Relaxed surfaces of Hg3CdSe4 (Pmn21)

Miller indices refer to the conventional cell with roughly a = 8.8 Å, b = 7.6 Å, c = 7.2 Å. A slab's termination, or an adsorbate's site, needn't be the most stable one. Unless it was free, the lattice is the bulk crystal's, which may come from another functional.

A (110) slab with Hg4Se4 beyond the crystal's formula (Cd8Hg28Se36), relaxed in r2SCAN+rVV10:
72
Lattice="7.0987 0 0 0 22.9353 0 0 0 27.6383" pbc="T T F"
Se 2.629 2.111 7.157
Hg 0.762 0.569 7.612
Hg 4.3 0.367 7.671
Se 6.175 21.697 7.719
Se 2.683 5.931 8.456
Se 2.645 17.398 8.476
Se 6.122 3.065 9.039
Se 6.156 14.517 9.044
Hg 0.343 5.254 9.163
Hg 0.306 16.728 9.225
Hg 3.577 3.723 9.468
Hg 3.786 15.375 9.556
Se 2.673 9.949 9.74
Se 2.637 21.384 9.766
Hg 0.104 21.103 10.379
Se 6.078 7.244 10.468
Cd 3.391 7.519 10.452
Se 6.084 18.729 10.522
Cd 3.402 18.959 10.489
Hg 0.312 9.47 10.558
Se 2.585 13.877 11.41
Se 2.551 2.423 11.508
Cd 6.987 2.411 11.454
Cd 7.023 13.84 11.451
Hg 3.402 11.28 11.85
Hg 3.406 22.786 11.823
Se 6.118 11.373 11.885
Se 6.098 22.896 11.955
Se 2.539 6.617 12.806
Se 2.556 18.023 12.827
Hg 6.933 6.535 12.921
Hg 6.963 17.962 12.925
Hg 3.434 4.165 13.323
Hg 3.392 15.496 13.331
Se 6.105 15.468 13.347
Se 6.112 4.045 13.364
Se 2.555 10.743 14.291
Hg 6.941 10.716 14.307
Hg 6.983 22.047 14.316
Se 2.563 22.167 14.274
Hg 3.413 8.249 14.713
Hg 3.384 19.676 14.718
Se 6.106 8.188 14.811
Se 6.089 19.594 14.832
Se 2.549 3.315 15.684
Hg 6.956 3.426 15.815
Se 2.569 14.839 15.754
Hg 6.952 14.931 15.788
Se 6.1 0.854 16.13
Cd 3.438 0.865 16.184
Se 6.135 12.334 16.229
Cd 3.473 12.372 16.187
Cd 6.951 7.252 17.149
Se 2.535 7.483 17.116
Hg 3.862 16.742 17.08
Cd 6.941 18.692 17.186
Se 2.528 18.968 17.17
Hg 3.654 5.109 17.259
Se 6.187 4.827 17.872
Se 6.223 16.262 17.899
Hg 0.236 10.837 18.083
Hg 0.027 22.489 18.171
Hg 3.855 9.484 18.414
Hg 3.892 20.958 18.476
Se 2.573 0.211 18.599
Se 2.607 11.694 18.594
Se 6.195 8.813 19.162
Se 6.232 20.28 19.183
Se 2.625 4.515 19.919
Hg 4.312 2.707 20.027
Hg 0.751 2.909 19.968
Se 6.178 1.165 20.481

A (110) slab with Hg4Se4 beyond the crystal's formula (Cd4Hg16Se20), relaxed in r2SCAN+rVV10:
40
Lattice="7.0987 0 0 0 11.4677 0 0 0 27.6383" pbc="T T F"
Se 2.691 1.855 7.057
Se 6.214 10.476 7.557
Hg 0.33 1.252 7.817
Hg 3.837 11.296 8.103
Se 2.706 5.892 8.339
Se 6.111 3.218 9.117
Hg 3.326 3.47 9.107
Hg 0.345 5.449 9.195
Se 2.646 9.816 9.98
Hg 7.055 9.814 9.976
Cd 3.506 7.315 10.384
Se 6.166 7.344 10.539
Se 2.595 2.451 11.449
Cd 7.026 2.423 11.483
Hg 3.493 11.422 11.911
Se 6.173 11.428 11.923
Se 2.611 6.564 12.775
Hg 7.032 6.586 12.952
Hg 3.495 4.113 13.335
Se 6.166 4.084 13.346
Hg 7.044 10.63 14.303
Se 2.617 10.66 14.292
Hg 3.483 8.158 14.686
Se 6.16 8.179 14.863
Se 2.623 3.315 15.715
Hg 7.042 3.321 15.728
Se 6.145 0.825 16.189
Cd 3.477 0.853 16.155
Se 2.616 7.4 17.1
Cd 7.056 7.429 17.254
Hg 3.505 4.93 17.663
Se 6.195 4.928 17.658
Hg 3.895 9.295 18.443
Se 2.562 0.058 18.522
Hg 6.875 11.274 18.531
Se 6.255 8.852 19.299
Hg 0.287 3.447 19.535
Hg 3.879 2.024 19.822
Se 2.664 4.268 20.081
Se 6.241 1.421 20.581

A (110) slab with Hg2 beyond the crystal's formula (Cd8Hg26Se32), relaxed in r2SCAN+rVV10:
66
Lattice="11.4677 0 0 0 14.1974 0 0 0 29.5074" pbc="T T F"
Hg 11.413 1.469 7.854
Se 10.88 4.507 9.433
Se 10.855 11.556 9.387
Se 7.937 0.972 10
Se 7.958 8.086 9.982
Hg 10.158 13.913 10.023
Hg 10.16 6.836 10.181
Hg 8.869 3.311 10.452
Hg 8.828 10.456 10.496
Se 3.406 4.451 10.689
Se 3.398 11.594 10.678
Cd 0.999 3.714 11.44
Se 0.724 8.179 11.433
Cd 0.982 10.875 11.41
Se 0.681 1.044 11.477
Hg 2.924 6.812 11.498
Hg 2.924 13.948 11.534
Se 7.353 4.546 12.31
Se 7.33 11.647 12.346
Cd 7.315 0.108 12.423
Cd 7.295 7.208 12.39
Hg 4.777 3.73 12.787
Se 4.832 8.113 12.822
Hg 4.735 10.823 12.771
Se 4.845 1.018 12.853
Se 0.002 11.683 13.743
Se 0.02 4.588 13.754
Hg 11.421 0.179 13.918
Hg 11.434 7.287 13.866
Hg 8.959 3.76 14.245
Se 8.931 1.042 14.308
Se 8.936 8.122 14.278
Hg 8.955 10.834 14.263
Se 4.178 4.574 15.224
Hg 4.151 7.284 15.237
Se 4.173 11.691 15.207
Hg 4.152 0.212 15.272
Hg 1.678 3.74 15.635
Hg 1.685 10.826 15.598
Se 1.633 8.131 15.744
Se 1.627 1.041 15.777
Hg 8.325 0.188 16.739
Se 8.278 4.56 16.671
Hg 8.381 7.267 16.721
Se 8.263 11.671 16.67
Cd 5.814 3.657 17.115
Se 5.785 8.1 17.145
Cd 5.793 10.758 17.091
Se 5.75 0.996 17.215
Hg 10.183 3.265 18.004
Hg 10.185 10.396 17.981
Se 0.957 11.695 18.037
Cd 0.642 0.171 18.09
Se 0.92 4.626 18.071
Cd 0.661 7.32 18.08
Se 9.702 0.91 18.833
Se 9.712 8.036 18.818
Hg 4.288 6.91 18.993
Hg 4.233 13.958 19.075
Hg 2.951 3.289 19.332
Se 5.153 4.54 19.522
Hg 2.946 10.363 19.482
Se 5.168 11.618 19.515
Se 2.23 0.965 20.096
Se 2.255 8 20.103
Hg 1.7 12.115 21.66

A (110) slab with Hg6Se4 beyond the crystal's formula (Cd8Hg30Se36), relaxed in r2SCAN+rVV10:
74
Lattice="7.0987 0 0 0 22.9353 0 0 0 29.5074" pbc="T T F"
Hg 5.575 22.758 7.794
Se 2.573 18.507 8.061
Hg 0.706 16.969 8.535
Hg 4.245 16.767 8.593
Se 6.119 15.162 8.659
Se 2.584 10.84 9.384
Se 2.602 22.332 9.371
Se 6.103 7.977 9.98
Se 6.075 19.429 9.991
Hg 0.223 21.686 10.034
Hg 0.243 10.198 10.164
Hg 3.538 20.127 10.351
Hg 3.727 8.826 10.477
Se 2.604 3.398 10.67
Se 2.582 14.84 10.682
Hg 0.054 14.572 11.321
Cd 3.335 0.972 11.379
Cd 3.348 12.41 11.385
Se 6.014 0.68 11.494
Hg 0.255 2.899 11.509
Se 6.031 12.195 11.459
Se 2.525 7.325 12.332
Cd 6.96 7.291 12.387
Se 2.504 18.835 12.407
Cd 6.941 18.813 12.411
Hg 3.369 16.272 12.713
Hg 3.347 4.734 12.777
Se 6.062 4.821 12.822
Se 6.052 16.356 12.905
Se 2.487 0.066 13.739
Se 2.502 11.453 13.717
Hg 6.911 11.413 13.862
Hg 6.893 22.904 13.945
Hg 3.391 20.549 14.241
Hg 3.339 8.929 14.261
Se 6.05 8.919 14.287
Se 6.064 20.415 14.341
Se 2.5 4.188 15.22
Hg 6.888 4.178 15.246
Se 2.515 15.628 15.167
Hg 6.94 15.493 15.266
Hg 3.362 1.694 15.646
Hg 3.343 13.138 15.562
Se 6.051 1.654 15.791
Se 6.037 13.041 15.769
Se 2.503 19.686 16.602
Se 2.512 8.286 16.685
Hg 6.897 8.373 16.73
Hg 6.918 19.77 16.795
Cd 3.411 5.816 17.12
Cd 3.391 17.229 17.097
Se 6.053 17.207 17.1
Se 6.074 5.782 17.176
Se 2.482 0.912 18.048
Hg 3.804 10.208 17.998
Se 2.465 12.427 18.014
Cd 6.898 0.697 18.123
Cd 6.885 12.135 18.129
Hg 3.604 21.47 18.186
Se 6.154 9.709 18.838
Se 6.131 21.203 18.826
Hg 0.177 4.281 19.03
Hg 7.087 15.916 19.157
Hg 3.792 2.909 19.344
Se 2.554 5.129 19.527
Hg 3.773 14.356 19.473
Se 2.525 16.613 19.516
Se 6.134 2.267 20.123
Se 6.151 13.71 20.136
Se 2.57 20.88 20.849
Hg 0.696 19.275 20.914
Hg 4.256 19.073 20.972
Se 6.123 17.535 21.446
Hg 2.025 13.285 21.713

A (110) slab with Hg10Se8 beyond the crystal's formula (Cd8Hg34Se40), relaxed in r2SCAN+rVV10:
82
Lattice="11.4677 0 0 0 14.1974 0 0 0 29.5074" pbc="T T F"
Hg 0.465 1.435 7.929
Se 6.642 4.512 7.977
Se 6.658 11.625 7.981
Se 3.95 1.019 8.467
Se 3.98 8.077 8.454
Hg 6.267 6.913 8.831
Hg 6.219 14.022 8.808
Hg 4.649 10.486 9.116
Hg 4.625 3.438 9.161
Se 10.816 11.591 9.211
Se 10.823 4.474 9.253
Hg 8.363 3.769 9.848
Hg 8.369 11.043 9.922
Hg 10.507 13.991 10.043
Se 8.184 1.044 10.127
Hg 10.326 6.812 10.131
Se 8.152 8.22 10.142
Hg 3.189 0.148 10.822
Hg 3.22 7.222 10.809
Se 3.24 11.661 11.005
Se 3.238 4.552 11.072
Cd 0.728 3.654 11.328
Cd 0.725 10.781 11.283
Se 0.775 8.122 11.447
Se 0.788 1.013 11.612
Se 7.407 4.588 12.275
Se 7.392 11.684 12.329
Cd 7.355 0.144 12.504
Cd 7.324 7.246 12.496
Se 4.871 1.005 12.794
Se 4.847 8.107 12.8
Hg 4.997 3.669 12.937
Hg 4.936 10.774 12.893
Se 11.464 4.59 13.708
Se 11.447 11.646 13.69
Hg 0.012 7.284 13.86
Hg 11.426 0.1 14.014
Hg 9.005 3.68 14.181
Hg 8.993 10.727 14.225
Se 8.96 1.016 14.404
Se 8.977 8.075 14.378
Hg 4.076 0.169 15.162
Hg 4.058 7.225 15.16
Se 4.152 4.556 15.278
Se 4.169 11.684 15.253
Hg 1.682 10.789 15.512
Hg 1.636 3.704 15.565
Se 1.627 1.028 15.825
Se 1.617 8.12 15.78
Se 8.2 4.562 16.585
Se 8.194 11.675 16.596
Hg 8.317 7.231 16.849
Hg 8.259 0.158 16.86
Se 5.753 8.127 17.039
Se 5.712 1.034 17.101
Cd 5.77 3.699 17.216
Cd 5.758 10.786 17.192
Se 0.942 11.687 17.939
Se 0.904 4.606 17.996
Hg 10.029 10.595 18.143
Cd 0.716 0.153 18.176
Hg 9.998 3.468 18.164
Cd 0.718 7.287 18.15
Se 9.75 0.95 18.847
Se 9.755 8.079 18.84
Hg 4.462 7.144 19.092
Hg 4.434 14.178 19.162
Hg 2.835 3.325 19.359
Hg 2.793 10.42 19.48
Se 5.075 4.583 19.6
Se 5.08 11.645 19.587
Se 2.25 0.965 20.168
Se 2.264 8.01 20.156
Se 9.391 4.527 20.813
Se 9.451 11.638 20.825
Hg 7.792 6.406 20.892
Hg 7.645 9.947 20.95
Hg 7.829 13.501 20.904
Hg 7.586 2.841 20.955
Se 6.072 0.956 21.435
Se 6.075 8.103 21.405
Hg 1.503 12.152 21.61

A (110) slab with Cd2Hg2Se4 beyond the crystal's formula (Cd12Hg32Se44), relaxed in r2SCAN+rVV10:
88
Lattice="7.0987 0 0 0 22.9353 0 0 0 30.4508" pbc="T T F"
Se 2.711 22.352 7.077
Se 6.218 19.442 7.599
Hg 0.384 21.642 7.803
Hg 3.868 20.33 8.118
Se 2.747 3.403 8.386
Se 2.668 14.777 8.4
Se 6.173 12.14 8.912
Se 6.136 0.738 9.072
Cd 3.449 0.992 9.104
Hg 0.376 2.968 9.169
Hg 0.257 14.415 9.24
Cd 3.771 12.784 9.619
Se 2.669 7.449 9.69
Cd 7.06 18.781 10.015
Se 2.627 18.85 9.985
Hg 3.501 16.333 10.331
Se 6.108 4.874 10.437
Hg 3.304 4.989 10.415
Cd 0.302 7.13 10.619
Se 6.18 16.351 10.585
Hg 7.087 11.461 11.268
Se 2.603 22.907 11.403
Se 2.65 11.409 11.513
Hg 7.011 22.913 11.499
Hg 3.521 8.8 11.722
Se 6.161 20.423 11.901
Se 6.189 8.998 11.96
Hg 3.475 20.417 11.963
Hg 7.02 4.088 12.817
Se 2.612 4.15 12.846
Se 2.633 15.596 12.803
Hg 7.065 15.483 12.989
Hg 3.482 1.664 13.225
Se 6.179 13.013 13.312
Se 6.155 1.637 13.375
Hg 3.501 13.151 13.378
Se 2.637 8.19 14.189
Hg 7.072 19.578 14.243
Se 2.631 19.66 14.34
Hg 7.067 8.217 14.379
Se 6.153 5.73 14.73
Cd 3.504 17.191 14.711
Cd 3.499 5.759 14.767
Se 6.15 17.161 14.82
Se 2.601 0.861 15.631
Cd 7.053 0.831 15.74
Se 2.603 12.292 15.721
Cd 7.049 12.264 15.684
Hg 3.518 9.805 16.072
Se 6.181 21.298 16.111
Hg 3.523 21.379 16.208
Se 6.186 9.833 16.262
Hg 7.05 4.872 17.072
Se 2.63 5.009 17.139
Se 2.606 16.386 17.076
Hg 7.032 16.359 17.226
Hg 3.516 2.54 17.462
Se 6.183 2.427 17.648
Hg 3.471 13.935 17.634
Se 6.161 13.872 17.604
Se 2.64 9.024 18.49
Se 2.612 20.535 18.55
Hg 7.024 20.541 18.488
Hg 7.07 9.222 18.729
Se 6.2 6.614 18.938
Hg 3.461 18.045 18.952
Se 6.153 18.051 19.047
Hg 3.538 6.562 19.183
Cd 3.851 10.893 19.832
Se 2.63 1.671 19.866
Hg 6.853 13.034 20.035
Se 2.558 13.148 20.014
Hg 7.05 1.689 20.119
Cd 3.51 22.177 20.436
Se 6.177 22.108 20.466
Cd 0.222 5.239 20.831
Se 6.219 10.574 20.761
Hg 3.807 3.608 21.21
Hg 3.925 15.054 21.282
Cd 6.998 17.03 21.346
Se 2.587 17.284 21.378
Se 2.624 5.882 21.538
Se 6.217 3.245 22.051
Se 6.296 14.62 22.065
Hg 0.319 20.627 22.332
Hg 3.933 19.316 22.648
Se 2.669 21.516 22.852
Se 6.261 18.606 23.374

A (110) slab with Hg8Se4 beyond the crystal's formula (Cd8Hg32Se36), relaxed in r2SCAN+rVV10:
76
Lattice="7.0987 0 0 0 22.9353 0 0 0 29.5074" pbc="T T F"
Se 2.482 18.333 7.995
Hg 5.543 0.642 8.091
Se 6.053 15.451 8.492
Hg 0.128 17.718 8.786
Hg 3.694 16.32 8.963
Hg 5.519 3.738 9.123
Se 2.504 10.767 9.303
Se 2.5 22.369 9.31
Se 6.061 7.961 9.955
Hg 3.138 19.948 10.042
Se 5.917 19.672 10.085
Hg 0.1 21.961 10.103
Hg 0.136 10.236 10.153
Hg 3.659 8.766 10.41
Se 2.512 3.364 10.676
Se 2.47 14.794 10.835
Hg 6.873 14.755 10.923
Cd 3.333 12.32 11.272
Cd 3.256 0.921 11.352
Se 6.002 12.263 11.403
Hg 0.117 3.012 11.509
Se 5.922 0.738 11.71
Se 2.461 7.278 12.277
Cd 6.897 7.325 12.38
Cd 6.854 18.849 12.431
Se 2.419 18.906 12.379
Hg 3.324 16.409 12.749
Hg 3.306 4.699 12.767
Se 5.996 4.881 12.938
Se 6.001 16.374 12.858
Se 2.448 11.41 13.613
Se 2.435 0.063 13.758
Hg 6.863 11.47 13.807
Hg 6.886 22.906 14.139
Hg 3.328 8.901 14.165
Se 6.015 8.968 14.278
Hg 3.323 20.553 14.284
Se 5.99 20.426 14.37
Se 2.44 15.617 15.137
Se 2.466 4.139 15.229
Hg 6.872 15.489 15.223
Hg 6.878 4.206 15.343
Hg 3.337 13.136 15.368
Hg 3.314 1.637 15.701
Se 5.984 13.044 15.75
Se 5.997 1.697 15.895
Se 2.446 8.226 16.57
Se 2.452 19.668 16.649
Hg 6.856 8.408 16.741
Hg 6.873 19.633 16.758
Cd 3.347 5.782 17.127
Se 5.969 17.136 17.129
Cd 3.304 17.193 17.077
Se 6.01 5.829 17.231
Se 2.372 12.369 17.797
Hg 3.667 10.095 17.998
Se 2.453 0.844 18.105
Cd 6.882 0.787 18.236
Cd 6.805 12.186 18.155
Hg 3.323 21.288 18.584
Se 6.019 21.248 18.672
Se 6.061 9.743 18.832
Hg 0.11 4.341 19.097
Hg 3.685 2.871 19.355
Hg 3.649 14.081 19.404
Se 2.368 16.37 19.422
Hg 6.687 16.094 19.465
Se 2.512 5.146 19.552
Se 6.053 2.34 20.204
Se 6.049 13.673 20.198
Hg 1.969 9.369 20.385
Hg 0.144 19.722 20.545
Hg 3.677 18.324 20.722
Se 2.504 20.592 21.015
Hg 1.994 12.465 21.417
Se 6.031 17.709 21.513

A (110) slab with Hg6Se6 beyond the crystal's formula (Cd4Hg18Se22), relaxed in r2SCAN+rVV10:
44
Lattice="7.0987 0 0 0 11.4677 0 0 0 29.5201" pbc="T T F"
Se 6.049 0.004 6.833
Se 2.563 6.593 8.064
Se 6.229 3.873 8.415
Hg 4.276 10.967 8.426
Hg 0.544 10.993 8.65
Hg 0.087 6.222 8.887
Hg 3.815 4.517 8.962
Se 6.163 8.322 10.019
Se 2.511 10.46 10.097
Hg 3.615 7.666 10.198
Hg 6.801 3.201 10.933
Se 2.492 3.268 10.93
Se 6.116 0.668 11.182
Cd 3.566 1.017 11.729
Cd 6.966 7.381 12.351
Se 2.528 7.289 12.555
Se 6.122 4.901 12.843
Hg 3.447 4.776 12.896
Hg 7.031 0.026 13.526
Se 2.569 0.071 13.963
Se 6.145 9.052 14.227
Hg 3.496 9.075 14.295
Hg 7.046 4.032 15.225
Se 2.596 4.055 15.293
Se 6.118 1.569 15.557
Hg 3.482 1.613 15.994
Hg 6.997 8.331 16.624
Se 2.573 8.206 16.677
Se 6.078 5.818 16.965
Cd 3.416 5.726 17.169
Cd 0.017 0.622 17.791
Se 2.567 0.971 18.338
Se 6.042 9.839 18.59
Hg 3.251 9.906 18.588
Hg 0.065 5.441 19.322
Se 6.061 2.647 19.423
Se 2.614 4.785 19.501
Hg 3.637 6.885 20.633
Hg 0.265 8.589 20.558
Hg 4.093 2.114 20.87
Hg 0.727 2.14 21.094
Se 2.68 9.234 21.105
Se 6.112 6.514 21.456
Se 2.5 1.635 22.687

A (110) slab with Hg6Se4 beyond the crystal's formula (Cd4Hg18Se20), relaxed in r2SCAN+rVV10:
42
Lattice="7.0987 0 0 0 11.4677 0 0 0 29.5074" pbc="T T F"
Hg 5.657 0.479 7.928
Se 2.572 6.698 7.985
Se 6.106 3.964 8.479
Hg 0.172 6.256 8.803
Hg 3.687 4.67 9.086
Se 2.598 10.821 9.209
Hg 3.224 8.384 9.944
Se 6.005 8.213 10.071
Hg 0.198 10.515 10.054
Hg 6.919 3.217 10.868
Se 2.521 3.237 10.967
Cd 3.43 0.736 11.268
Se 6.064 0.802 11.618
Se 2.5 7.414 12.338
Cd 6.935 7.374 12.417
Hg 3.395 4.945 12.831
Se 6.074 4.903 12.817
Se 2.523 11.424 13.66
Hg 6.981 0.018 14.043
Hg 3.392 8.977 14.317
Se 6.068 8.992 14.314
Se 2.518 4.115 15.194
Hg 6.941 4.13 15.19
Hg 3.432 1.622 15.465
Se 6.073 1.683 15.847
Se 2.525 8.204 16.69
Hg 6.945 8.162 16.676
Cd 3.385 5.733 17.091
Se 6.049 5.693 17.17
Se 2.515 0.838 17.889
Cd 6.979 0.903 18.24
Se 6.071 9.87 18.541
Hg 3.37 9.89 18.639
Se 2.456 4.894 19.436
Hg 3.748 2.592 19.453
Hg 6.773 4.723 19.563
Se 6.147 2.285 20.298
Hg 0.137 8.437 20.422
Hg 3.721 6.851 20.705
Se 2.557 9.143 21.028
Se 6.122 6.409 21.522
Hg 2.108 1.16 21.579

A (110) slab with Cd2Hg2Se4 beyond the crystal's formula (Cd6Hg14Se20), relaxed in r2SCAN+rVV10:
40
Lattice="7.0987 0 0 0 11.4677 0 0 0 27.6282" pbc="T T F"
Se 2.719 9.908 7.049
Se 6.172 7.197 7.537
Hg 0.321 9.43 7.788
Cd 3.788 7.898 8.244
Se 2.673 2.55 8.292
Hg 3.325 0.114 9.018
Se 6.121 11.422 9.042
Cd 0.305 2.209 9.216
Hg 7.078 6.568 9.916
Se 2.648 6.463 10.086
Hg 3.525 3.842 10.365
Se 6.191 4.08 10.552
Hg 7.024 10.583 11.416
Se 2.62 10.671 11.434
Se 6.173 8.128 11.918
Hg 3.485 8.191 11.927
Se 2.637 3.261 12.816
Hg 7.058 3.265 12.957
Cd 3.508 0.819 13.34
Se 6.16 0.784 13.319
Se 2.61 7.408 14.309
Cd 7.058 7.373 14.288
Hg 3.509 4.927 14.671
Se 6.186 4.93 14.813
Hg 7.035 0.001 15.701
Se 2.623 0.064 15.71
Se 6.169 8.988 16.194
Hg 3.475 9.076 16.212
Se 2.642 4.112 17.076
Hg 7.075 4.349 17.263
Se 6.197 1.729 17.542
Hg 3.529 1.624 17.712
Cd 3.854 5.983 18.413
Hg 6.875 8.078 18.61
Se 2.571 8.237 18.586
Se 6.222 5.642 19.336
Cd 0.238 0.293 19.384
Hg 3.87 10.229 19.84
Se 2.623 0.994 20.091
Se 6.269 9.752 20.579

A (110) slab with Hg4 beyond the crystal's formula (Cd4Hg16Se16), relaxed in r2SCAN+rVV10:
36
Lattice="7.0987 0 0 0 11.4677 0 0 0 29.5074" pbc="T T F"
Hg 5.427 0.581 8.094
Hg 5.387 3.699 9.078
Se 2.337 10.876 9.329
Se 5.925 8.053 9.967
Hg 7.038 10.382 10.154
Hg 3.536 8.887 10.389
Se 2.373 3.407 10.632
Cd 3.129 0.986 11.316
Hg 7.083 3.025 11.481
Se 5.8 0.749 11.684
Se 2.331 7.374 12.253
Cd 6.765 7.384 12.379
Hg 3.199 4.818 12.668
Se 5.88 4.916 12.906
Se 2.328 11.44 13.663
Hg 6.787 11.396 14.096
Hg 3.203 8.926 14.202
Se 5.889 8.915 14.374
Se 2.339 4.192 15.134
Hg 6.752 4.181 15.305
Hg 3.238 1.711 15.412
Se 5.877 1.667 15.845
Se 2.331 8.191 16.601
Hg 6.748 8.289 16.839
Cd 3.216 5.723 17.129
Se 5.88 5.733 17.254
Se 2.251 0.89 17.823
Hg 3.534 10.082 18.026
Cd 6.678 0.653 18.191
Se 5.923 9.7 18.875
Hg 7.086 4.22 19.119
Hg 3.488 2.725 19.353
Se 2.376 5.054 19.54
Se 5.886 2.231 20.178
Hg 1.838 9.408 20.429
Hg 1.878 1.058 21.413

A (110) slab with Hg4 beyond the crystal's formula (Cd4Hg16Se16), relaxed in r2SCAN+rVV10:
36
Lattice="7.0987 0 0 0 11.4677 0 0 0 27.6236" pbc="T T F"
Hg 2.911 1.313 7.867
Se 2.788 5.86 8.443
Hg 5.781 11.197 8.351
Se 6.355 3.06 9.025
Hg 0.417 5.338 9.257
Hg 3.888 3.757 9.418
Se 2.777 9.887 9.712
Cd 3.508 7.453 10.433
Hg 0.325 9.687 10.438
Se 6.207 7.339 10.485
Se 2.714 2.407 11.424
Cd 0.046 2.407 11.46
Hg 3.537 11.297 11.77
Se 6.231 11.435 12.005
Se 2.684 6.579 12.8
Hg 7.084 6.546 12.9
Hg 3.603 4.105 13.246
Se 6.275 4.05 13.37
Se 2.725 10.693 14.254
Hg 0.053 10.639 14.377
Hg 3.535 8.198 14.724
Se 6.234 8.165 14.824
Se 2.682 3.309 15.618
Hg 7.087 3.447 15.854
Cd 3.595 0.869 16.163
Se 6.263 0.869 16.199
Se 2.658 7.405 17.138
Hg 3.874 5.057 17.186
Cd 7.058 7.291 17.19
Se 6.326 4.857 17.912
Hg 0.339 10.987 18.206
Hg 3.967 9.406 18.367
Se 2.806 0.216 18.599
Se 6.338 8.883 19.18
Hg 2.231 3.547 19.273
Hg 6.461 1.963 19.757
